Relaxed structures: P63/mcm Sc5Ge3(0001) on P-3m1 CaZn2P2(0001)

1 cell of Sc5Ge3(0001) on 4 of CaZn2P2(0001), with [2-1-10] along [11-20]; the film is strained by +1.0% and +1.0% in the plane and −0.4% along its normal. The learned potential PET-MAD placed the film on the substrate, for up to three pairs of terminations. DFT then relaxed up to 6 Å on each side of the interface, with the rest of the substrate held and the rest of the film rigid, and the same atoms of each slab alone.

The interface (16 Ca, 12 Ge, 32 P, 20 Sc and 32 Zn atoms), relaxed in r2SCAN+rVV10:
112
Lattice="8.0074 0 0 -4.0037 6.9347 0 0 0 51.2" pbc="T T F"
Zn 2 1.157 6.834
Zn 6.004 1.157 6.834
Zn -0.002 4.624 6.834
Zn 4.002 4.624 6.834
P -0.003 2.312 7.191
P 4.001 2.312 7.191
P -2.005 5.779 7.191
P 1.999 5.779 7.191
Ca 4.003 0 9.103
Ca 8.007 0 9.103
Ca 2.001 3.467 9.103
Ca 6.005 3.467 9.103
P 2.002 1.155 10.873
P 6.005 1.155 10.873
P 0 4.622 10.873
P 4.003 4.622 10.873
Zn 0 2.312 11.57
Zn 4.004 2.312 11.57
Zn -2.002 5.779 11.57
Zn 2.002 5.779 11.57
Zn 2.002 1.156 13.378
Zn 6.006 1.156 13.378
Zn 0 4.623 13.378
Zn 4.004 4.623 13.378
P 0 2.312 14.082
P 4.004 2.312 14.082
P -2.002 5.779 14.082
P 2.002 5.779 14.082
Ca 0 0 15.869
Ca 4.004 0 15.869
Ca -2.002 3.467 15.869
Ca 2.002 3.467 15.869
P 2.002 1.156 17.655
P 6.006 1.156 17.655
P 0 4.623 17.655
P 4.004 4.623 17.655
Zn 0 2.312 18.36
Zn 4.004 2.312 18.36
Zn -2.002 5.779 18.36
Zn 2.002 5.779 18.36
Zn 2.002 1.156 20.168
Zn 6.006 1.156 20.168
Zn 0 4.623 20.168
Zn 4.004 4.623 20.168
P 0 2.312 20.873
P 4.004 2.312 20.873
P -2.002 5.779 20.873
P 2.002 5.779 20.873
Ca 0 0 22.659
Ca 4.004 0 22.659
Ca -2.002 3.467 22.659
Ca 2.002 3.467 22.659
P 2.002 1.156 24.446
P 6.006 1.156 24.446
P 0 4.623 24.446
P 4.004 4.623 24.446
Zn 0 2.312 25.15
Zn 4.004 2.312 25.15
Zn -2.002 5.779 25.15
Zn 2.002 5.779 25.15
Zn 2.002 1.156 26.958
Zn 6.006 1.156 26.958
Zn 0 4.623 26.958
Zn 4.004 4.623 26.958
P 0.004 2.312 27.658
P 4.009 2.309 27.66
P -2.001 5.776 27.658
P 2.005 5.778 27.662
Ca 7.976 0.001 29.428
Ca -2.003 3.469 29.44
Ca 2.014 3.496 29.429
Ca 0.015 6.91 29.431
P 2.003 1.16 31.031
P 5.788 1.205 31.394
P 0.061 4.426 31.38
P 4.146 4.788 31.378
Zn 0.084 1.892 32.051
Zn 3.594 2.457 32.053
Zn -1.674 6.067 32.058
Zn 2.003 5.773 32.204
Sc 6.001 3.469 32.884
Sc 5.052 0.528 34.32
Sc 1.014 4.096 34.298
Sc 3.934 5.758 34.325
Ge -0.432 1.62 34.513
Ge 3.624 3.021 34.513
Ge -1.191 5.739 34.523
Sc 2.009 1.15 35.733
Sc 6.001 3.458 35.873
Sc 6.978 0.53 37.298
Ge 4.431 1.544 37.293
Ge 0.45 3.06 37.283
Sc 2.974 4.097 37.283
Ge -2.872 5.785 37.287
Sc 0.067 5.768 37.279
Sc 2.002 1.152 38.758
Sc 6.006 3.464 38.757
Sc 5.023 0.533 40.167
Ge -0.465 1.561 40.203
Ge 3.591 3.086 40.201
Sc 1.029 4.08 40.167
Ge -1.122 5.747 40.202
Sc 3.956 5.781 40.169
Sc 2.004 1.154 41.59
Sc 6.004 3.461 41.84
Sc 6.965 0.59 42.916
Sc 3.041 4.068 42.911
Sc 0.005 5.731 42.911
Ge 4.37 1.487 43.142
Ge 0.532 3.033 43.139
Ge -2.889 5.873 43.134
Sc 1.998 1.155 44.445

The strained slab of P63/mcm Sc5Ge3(0001) alone (12 Ge and 20 Sc atoms), relaxed in r2SCAN+rVV10:
32
Lattice="8.0074 0 0 -4.0037 6.9347 0 0 0 25.6" pbc="T T F"
Sc 6.002 3.472 7.088
Ge -0.515 1.568 8.343
Ge 3.618 3.127 8.362
Ge -1.104 5.711 8.364
Sc 4.961 0.593 8.63
Sc 1.006 4 8.642
Sc 4.042 5.81 8.631
Sc 2.004 1.154 9.734
Sc -1.998 3.467 9.947
Ge 4.419 1.545 11.335
Ge 0.466 3.064 11.338
Ge -2.872 5.801 11.334
Sc 6.985 0.553 11.366
Sc 2.997 4.082 11.361
Sc 0.039 5.775 11.365
Sc 2.004 1.155 12.809
Sc -2 3.467 12.808
Sc 5.025 0.536 14.218
Sc 1.03 4.083 14.217
Sc 3.958 5.784 14.219
Ge -0.464 1.564 14.254
Ge 3.593 3.089 14.252
Ge -1.12 5.75 14.253
Sc 2.006 1.157 15.641
Sc 6.006 3.464 15.891
Sc 6.967 0.593 16.967
Sc 3.042 4.071 16.962
Sc 0.007 5.734 16.961
Ge 4.372 1.49 17.193
Ge 0.534 3.036 17.189
Ge -2.887 5.876 17.185
Sc 2 1.158 18.495

The interface (16 Ca, 12 Ge, 32 P, 20 Sc and 32 Zn atoms), relaxed in r2SCAN+rVV10:
112
Lattice="8.0074 0 0 -4.0037 6.9347 0 0 0 50.4" pbc="T T F"
Zn 2 1.157 6.966
Zn 6.004 1.157 6.966
Zn -0.002 4.624 6.966
Zn 4.002 4.624 6.966
P -0.003 2.312 7.322
P 4.001 2.312 7.322
P -2.005 5.779 7.322
P 1.999 5.779 7.322
Ca 4.003 0 9.234
Ca 8.007 0 9.234
Ca 2.001 3.467 9.234
Ca 6.005 3.467 9.234
P 2.002 1.155 11.005
P 6.005 1.155 11.005
P 0 4.622 11.005
P 4.003 4.622 11.005
Zn 0 2.312 11.701
Zn 4.004 2.312 11.701
Zn -2.002 5.779 11.701
Zn 2.002 5.779 11.701
Zn 2.002 1.156 13.509
Zn 6.006 1.156 13.509
Zn 0 4.623 13.509
Zn 4.004 4.623 13.509
P 0 2.312 14.214
P 4.004 2.312 14.214
P -2.002 5.779 14.214
P 2.002 5.779 14.214
Ca 0 0 16
Ca 4.004 0 16
Ca -2.002 3.467 16
Ca 2.002 3.467 16
P 2.002 1.156 17.787
P 6.006 1.156 17.787
P 0 4.623 17.787
P 4.004 4.623 17.787
Zn 0 2.312 18.491
Zn 4.004 2.312 18.491
Zn -2.002 5.779 18.491
Zn 2.002 5.779 18.491
Zn 2.002 1.156 20.299
Zn 6.006 1.156 20.299
Zn 0 4.623 20.299
Zn 4.004 4.623 20.299
P 0 2.312 21.004
P 4.004 2.312 21.004
P -2.002 5.779 21.004
P 2.002 5.779 21.004
Ca 0 0 22.79
Ca 4.004 0 22.79
Ca -2.002 3.467 22.79
Ca 2.002 3.467 22.79
P 2.002 1.156 24.577
P 6.006 1.156 24.577
P 0 4.623 24.577
P 4.004 4.623 24.577
Zn 0 2.312 25.281
Zn 4.004 2.312 25.281
Zn -2.002 5.779 25.281
Zn 2.002 5.779 25.281
Zn 2.002 1.156 27.089
Zn 6.006 1.156 27.089
Zn 0 4.623 27.089
Zn 4.004 4.623 27.089
P 0.004 2.31 27.794
P 4.007 2.309 27.794
P -1.998 5.777 27.781
P 2.005 5.777 27.792
Ca -2.008 3.531 29.554
Ca 2.003 3.467 29.604
Ca -3.944 6.906 29.556
Ca -0.056 6.899 29.556
P 6.005 1.153 31.144
P 2.141 1.157 31.536
P -0.071 4.509 31.512
P 3.939 4.744 31.519
Zn 0.013 2.137 31.974
Zn 4.149 2.418 31.969
Zn 1.843 5.845 31.956
Zn -1.995 5.771 32.61
Sc 1.994 3.471 33.284
Sc 5.999 1.142 33.654
Ge 0.375 1.635 34.808
Ge 4.404 2.985 34.809
Ge 1.225 5.784 34.828
Sc 2.932 0.517 34.87
Sc -1.032 4.135 34.898
Sc 4.093 5.745 34.882
Sc 1.989 3.46 36.264
Sc 6.012 1.147 36.384
Sc 1.046 0.51 37.813
Ge 3.552 1.556 37.775
Ge -0.428 3.065 37.792
Sc 5.025 4.096 37.819
Sc -0.074 5.766 37.816
Ge 2.869 5.762 37.784
Sc 6.002 1.148 39.271
Sc 1.998 3.46 39.273
Sc 2.983 0.544 40.691
Ge 0.437 1.542 40.708
Ge 4.442 3.068 40.704
Sc -1.021 4.068 40.688
Ge 1.118 5.773 40.711
Sc 4.035 5.773 40.687
Sc 5.999 1.151 42.319
Sc 1.997 3.458 42.32
Sc 0.942 0.667 43.478
Ge 3.504 1.444 43.481
Ge -0.499 3.16 43.479
Sc 4.946 3.946 43.47
Sc 0.107 5.771 43.481
Ge 2.988 5.773 43.473

The strained slab of P63/mcm Sc5Ge3(0001) alone (12 Ge and 20 Sc atoms), relaxed in r2SCAN+rVV10:
32
Lattice="8.0074 0 0 -4.0037 6.9347 0 0 0 23.04" pbc="T T F"
Sc 6.024 1.143 6.477
Sc 1.99 3.47 6.477
Ge 0.436 1.548 7.737
Ge 4.441 3.057 7.726
Ge 1.133 5.769 7.735
Sc 3.024 0.603 8.134
Sc -0.986 4.001 8.115
Sc 3.969 5.763 8.115
Sc 6.006 1.137 9.348
Sc 1.996 3.454 9.349
Ge 3.563 1.537 10.833
Ge -0.436 3.053 10.824
Ge 2.873 5.766 10.825
Sc 1.024 0.525 10.879
Sc 5.025 4.069 10.864
Sc -0.047 5.766 10.88
Sc 6.007 1.146 12.314
Sc 2.003 3.458 12.316
Sc 2.989 0.542 13.734
Ge 4.447 3.066 13.747
Sc -1.015 4.066 13.731
Sc 4.04 5.771 13.73
Ge 0.442 1.54 13.751
Ge 1.123 5.771 13.753
Sc 6.004 1.149 15.361
Sc 2.002 3.455 15.363
Sc 0.947 0.664 16.52
Ge 3.509 1.442 16.524
Ge -0.494 3.158 16.521
Sc 4.951 3.944 16.513
Sc 0.112 5.769 16.524
Ge 2.994 5.77 16.515

The interface (16 Ca, 12 Ge, 32 P, 20 Sc and 32 Zn atoms), relaxed in r2SCAN+rVV10:
112
Lattice="8.0074 0 0 -4.0037 6.9347 0 0 0 50.4" pbc="T T F"
Zn 2 1.157 6.509
Zn 6.004 1.157 6.509
Zn -0.002 4.624 6.509
Zn 4.002 4.624 6.509
P -0.003 2.312 6.865
P 4.001 2.312 6.865
P -2.005 5.779 6.865
P 1.999 5.779 6.865
Ca 4.003 0 8.777
Ca 8.007 0 8.777
Ca 2.001 3.467 8.777
Ca 6.005 3.467 8.777
P 2.002 1.155 10.548
P 6.005 1.155 10.548
P 0 4.622 10.548
P 4.003 4.622 10.548
Zn 0 2.312 11.244
Zn 4.004 2.312 11.244
Zn -2.002 5.779 11.244
Zn 2.002 5.779 11.244
Zn 2.002 1.156 13.052
Zn 6.006 1.156 13.052
Zn 0 4.623 13.052
Zn 4.004 4.623 13.052
P 0 2.312 13.757
P 4.004 2.312 13.757
P -2.002 5.779 13.757
P 2.002 5.779 13.757
Ca 0 0 15.543
Ca 4.004 0 15.543
Ca -2.002 3.467 15.543
Ca 2.002 3.467 15.543
P 2.002 1.156 17.33
P 6.006 1.156 17.33
P 0 4.623 17.33
P 4.004 4.623 17.33
Zn 0 2.312 18.035
Zn 4.004 2.312 18.035
Zn -2.002 5.779 18.035
Zn 2.002 5.779 18.035
Zn 2.002 1.156 19.842
Zn 6.006 1.156 19.842
Zn 0 4.623 19.842
Zn 4.004 4.623 19.842
P 0 2.312 20.547
P 4.004 2.312 20.547
P -2.002 5.779 20.547
P 2.002 5.779 20.547
Ca 0 0 22.334
Ca 4.004 0 22.334
Ca -2.002 3.467 22.334
Ca 2.002 3.467 22.334
P 2.002 1.156 24.12
P 6.006 1.156 24.12
P 0 4.623 24.12
P 4.004 4.623 24.12
Zn 0 2.312 24.825
Zn 4.004 2.312 24.825
Zn -2.002 5.779 24.825
Zn 2.002 5.779 24.825
Zn 2.002 1.156 26.633
Zn 6.006 1.156 26.633
Zn 0 4.623 26.633
Zn 4.004 4.623 26.633
P 0.006 2.301 27.331
P 4.005 2.307 27.329
P -2.009 5.775 27.33
P 2.007 5.783 27.332
Ca -1.983 3.445 29.103
Ca 1.999 3.493 29.102
Ca -0.032 6.915 29.105
Ca 3.998 6.93 29.155
P -0.017 4.611 30.844
P 5.901 0.994 31.009
P 1.893 1.309 31
P 4.178 4.62 31.011
Zn -0.225 2.345 31.609
Zn 3.99 2.298 31.579
Zn 2.052 5.562 31.599
Zn -1.856 5.94 31.605
Sc 1.982 2.251 33.647
Sc 4.948 4.078 33.63
Sc 5.067 0.599 33.659
Ge -0.855 2.326 34.063
Ge 2.413 5.042 34.054
Ge -1.578 6.498 34.069
Sc 0.004 4.62 35.137
Sc 7.998 0.004 35.16
Sc 3.028 0.621 36.681
Ge 0.847 2.308 36.692
Sc 5.946 2.31 36.678
Sc 3.018 3.994 36.677
Ge -2.429 5.045 36.661
Ge 1.573 6.513 36.689
Sc -0.006 4.622 38.156
Sc 4.001 6.93 38.16
Sc 4.976 0.631 39.581
Ge -0.878 2.316 39.635
Sc 2.056 2.316 39.579
Sc 4.977 4.004 39.581
Ge 2.439 5.023 39.636
Ge -1.563 6.543 39.634
Sc -0.001 0.003 41.099
Sc -0.002 4.627 41.098
Sc 3.025 0.622 42.351
Sc 5.958 2.317 42.357
Sc 3.028 4.009 42.353
Ge 0.816 2.316 42.702
Ge -2.408 5.078 42.708
Ge 1.595 6.488 42.701
Sc -0.004 0.011 43.962
Sc 0.003 4.628 43.961

The strained slab of P63/mcm Sc5Ge3(0001) alone (12 Ge and 20 Sc atoms), relaxed in r2SCAN+rVV10:
32
Lattice="8.0074 0 0 -4.0037 6.9347 0 0 0 23.04" pbc="T T F"
Ge -0.991 2.295 6.448
Ge 2.46 4.926 6.448
Sc 5.014 0.5 6.51
Sc 1.907 2.293 6.51
Sc 5.014 4.088 6.507
Ge -1.546 6.595 6.466
Sc -0.021 4.603 7.628
Sc 3.974 6.92 7.629
Sc 3 0.599 9.264
Ge 0.83 2.293 9.276
Sc 5.93 2.293 9.254
Sc 3.002 3.984 9.254
Ge -2.454 5.021 9.266
Ge 1.548 6.501 9.276
Sc -0.025 4.602 10.721
Sc 3.975 6.915 10.722
Sc 4.953 0.611 12.144
Sc 2.033 2.296 12.142
Sc 4.953 3.984 12.145
Ge -0.902 2.296 12.199
Ge 2.415 5.003 12.2
Ge -1.586 6.523 12.198
Sc -0.025 4.607 13.661
Sc 3.979 6.918 13.663
Sc 3.001 0.602 14.915
Sc 5.934 2.297 14.921
Sc 3.004 3.989 14.916
Ge 0.792 2.296 15.266
Ge -2.432 5.058 15.271
Ge 1.572 6.468 15.265
Sc -0.021 4.608 16.525
Sc 3.977 6.925 16.526
